Relaxed structures: Rh(001) on BeO(11−20) (wurtzite structure)

The metal film is strained to fit the substrate, and the learned potential PET-MAD placed it. DFT then relaxed the substrate's upper half and the film's two nearest planes, with the rest of the film rigid.

The substrate's slab alone (70 Be and 70 O atoms), relaxed in r2SCAN+rVV10:
140
Lattice="-4.6535 4.3624 0 -9.3069 -13.0873 0 0 0 26.8407" pbc="T T F"
O -7.735 -10.339 5.502
O -10.878 -8.158 5.5
O -6.225 -8.158 5.5
O -7.736 -5.976 5.502
O -6.225 -3.795 5.5
O -7.735 -1.614 5.502
O -3.082 -1.614 5.502
O -6.225 0.567 5.5
O -1.571 0.567 5.5
O -3.082 2.749 5.502
Be -11.025 -11.017 5.68
Be -12.241 -8.836 5.682
Be -7.587 -8.836 5.682
Be -11.025 -6.655 5.68
Be -6.371 -6.655 5.68
Be -7.588 -4.474 5.682
Be -6.371 -2.292 5.68
Be -1.718 -2.292 5.68
Be -7.587 -0.111 5.682
Be -2.934 -0.111 5.682
Be -8.547 -10.906 6.768
O -10.086 -10.373 6.801
Be -10.066 -8.725 6.768
O -13.181 -8.192 6.801
O -8.527 -8.192 6.801
Be -8.547 -6.544 6.768
O -10.086 -6.011 6.801
O -5.433 -6.011 6.801
Be -10.066 -4.362 6.768
Be -5.413 -4.362 6.768
O -8.527 -3.83 6.801
O -3.874 -3.83 6.801
Be -8.547 -2.181 6.768
Be -3.893 -2.181 6.768
O -5.433 -1.649 6.801
Be -5.413 0 6.768
Be -0.759 0 6.768
O -3.874 0.533 6.801
Be -3.893 2.181 6.768
O -5.433 2.714 6.801
Be -10.861 -10.914 8.177
O -7.762 -10.379 8.164
Be -12.405 -8.733 8.178
Be -7.752 -8.733 8.178
O -10.852 -8.197 8.163
O -6.198 -8.197 8.163
Be -10.861 -6.552 8.177
Be -6.208 -6.552 8.177
O -7.762 -6.016 8.164
Be -7.752 -4.371 8.178
O -6.198 -3.835 8.163
Be -6.208 -2.189 8.177
O -7.762 -1.654 8.164
O -3.108 -1.654 8.164
Be -7.752 -0.008 8.178
Be -3.098 -0.008 8.178
O -6.198 0.528 8.163
O -1.545 0.527 8.163
Be -6.208 2.173 8.177
O -3.108 2.708 8.164
Be -8.531 -10.911 9.509
O -10.082 -10.378 9.509
Be -10.082 -8.73 9.509
O -13.185 -8.196 9.509
O -8.531 -8.196 9.509
Be -8.531 -6.549 9.509
O -10.082 -6.015 9.509
O -5.429 -6.015 9.509
Be -10.082 -4.368 9.509
Be -5.429 -4.368 9.509
O -8.531 -3.834 9.509
O -3.878 -3.834 9.509
Be -8.531 -2.186 9.509
Be -3.878 -2.186 9.509
O -5.429 -1.653 9.509
Be -5.429 -0.005 9.509
Be -0.775 -0.005 9.509
O -3.878 0.529 9.509
Be -3.878 2.176 9.509
O -5.429 2.71 9.509
Be -10.861 -10.914 10.84
Be -12.406 -8.733 10.841
Be -7.752 -8.733 10.841
Be -10.861 -6.551 10.84
Be -6.208 -6.551 10.84
Be -7.752 -4.37 10.841
Be -6.208 -2.189 10.84
Be -7.752 -0.008 10.841
Be -3.099 -0.008 10.841
Be -6.208 2.173 10.84
O -7.762 -10.379 10.856
O -10.852 -8.198 10.855
O -6.198 -8.198 10.855
O -7.762 -6.016 10.856
O -6.198 -3.835 10.855
O -7.762 -1.654 10.856
O -3.108 -1.654 10.856
O -6.198 0.527 10.855
O -1.545 0.527 10.855
O -3.108 2.708 10.856
Be -8.547 -10.907 12.25
O -10.086 -10.374 12.217
Be -10.067 -8.726 12.25
O -13.181 -8.192 12.217
O -8.528 -8.192 12.217
Be -8.547 -6.544 12.25
O -10.086 -6.011 12.217
O -5.433 -6.011 12.217
Be -10.067 -4.363 12.25
Be -5.414 -4.363 12.25
O -8.528 -3.83 12.217
O -3.874 -3.83 12.217
Be -8.547 -2.182 12.25
Be -3.893 -2.182 12.25
O -5.433 -1.649 12.217
Be -5.414 -0.001 12.25
Be -0.76 -0.001 12.25
O -3.874 0.533 12.217
Be -3.893 2.181 12.25
O -5.433 2.714 12.217
Be -11.026 -11.019 13.334
Be -12.239 -8.838 13.334
Be -7.586 -8.838 13.334
Be -11.026 -6.657 13.334
Be -6.373 -6.657 13.334
Be -7.586 -4.476 13.334
Be -6.373 -2.294 13.334
Be -1.719 -2.294 13.334
Be -7.586 -0.113 13.334
Be -2.933 -0.113 13.334
O -7.735 -10.339 13.517
O -10.879 -8.159 13.517
O -6.225 -8.159 13.517
O -7.735 -5.977 13.517
O -6.225 -3.796 13.517
O -7.735 -1.614 13.517
O -3.082 -1.615 13.517
O -6.225 0.566 13.517
O -1.572 0.566 13.517
O -3.082 2.748 13.517

The strained film alone (56 Rh atoms), relaxed in r2SCAN+rVV10:
56
Lattice="-4.6535 4.3624 0 -9.3069 -13.0873 0 0 0 26.8407" pbc="T T F"
Rh -8.983 -12.484 15.791
Rh -8.318 -9.991 15.791
Rh -10.977 -9.056 15.791
Rh -7.653 -7.498 15.791
Rh -10.312 -6.563 15.791
Rh -4.329 -5.94 15.791
Rh -6.988 -5.005 15.791
Rh -9.648 -4.071 15.791
Rh -3.665 -3.447 15.791
Rh -6.324 -2.513 15.791
Rh -3 -0.955 15.791
Rh -5.659 -0.02 15.791
Rh -2.335 1.538 15.791
Rh -4.994 2.473 15.791
Rh -9.982 -10.769 17.623
Rh -12.641 -9.835 17.623
Rh -6.658 -9.211 17.623
Rh -9.317 -8.277 17.623
Rh -11.976 -7.342 17.623
Rh -5.993 -6.719 17.623
Rh -8.652 -5.784 17.623
Rh -5.328 -4.226 17.623
Rh -7.988 -3.291 17.623
Rh -2.005 -2.668 17.623
Rh -4.664 -1.733 17.623
Rh -7.323 -0.798 17.623
Rh -1.34 -0.175 17.623
Rh -3.999 0.76 17.623
Rh -8.985 -12.482 19.506
Rh -8.32 -9.989 19.506
Rh -10.979 -9.054 19.506
Rh -7.655 -7.496 19.506
Rh -10.315 -6.561 19.506
Rh -4.331 -5.938 19.506
Rh -6.991 -5.003 19.506
Rh -9.65 -4.068 19.506
Rh -3.667 -3.445 19.506
Rh -6.326 -2.511 19.506
Rh -3.002 -0.953 19.506
Rh -5.661 -0.018 19.506
Rh -2.337 1.54 19.506
Rh -4.996 2.475 19.506
Rh -9.982 -10.768 21.4
Rh -12.641 -9.833 21.4
Rh -6.658 -9.21 21.4
Rh -9.317 -8.275 21.4
Rh -11.976 -7.34 21.4
Rh -5.993 -6.717 21.4
Rh -8.652 -5.782 21.4
Rh -5.329 -4.224 21.4
Rh -7.988 -3.29 21.4
Rh -2.005 -2.666 21.4
Rh -4.664 -1.732 21.4
Rh -7.323 -0.797 21.4
Rh -1.34 -0.174 21.4
Rh -3.999 0.761 21.4
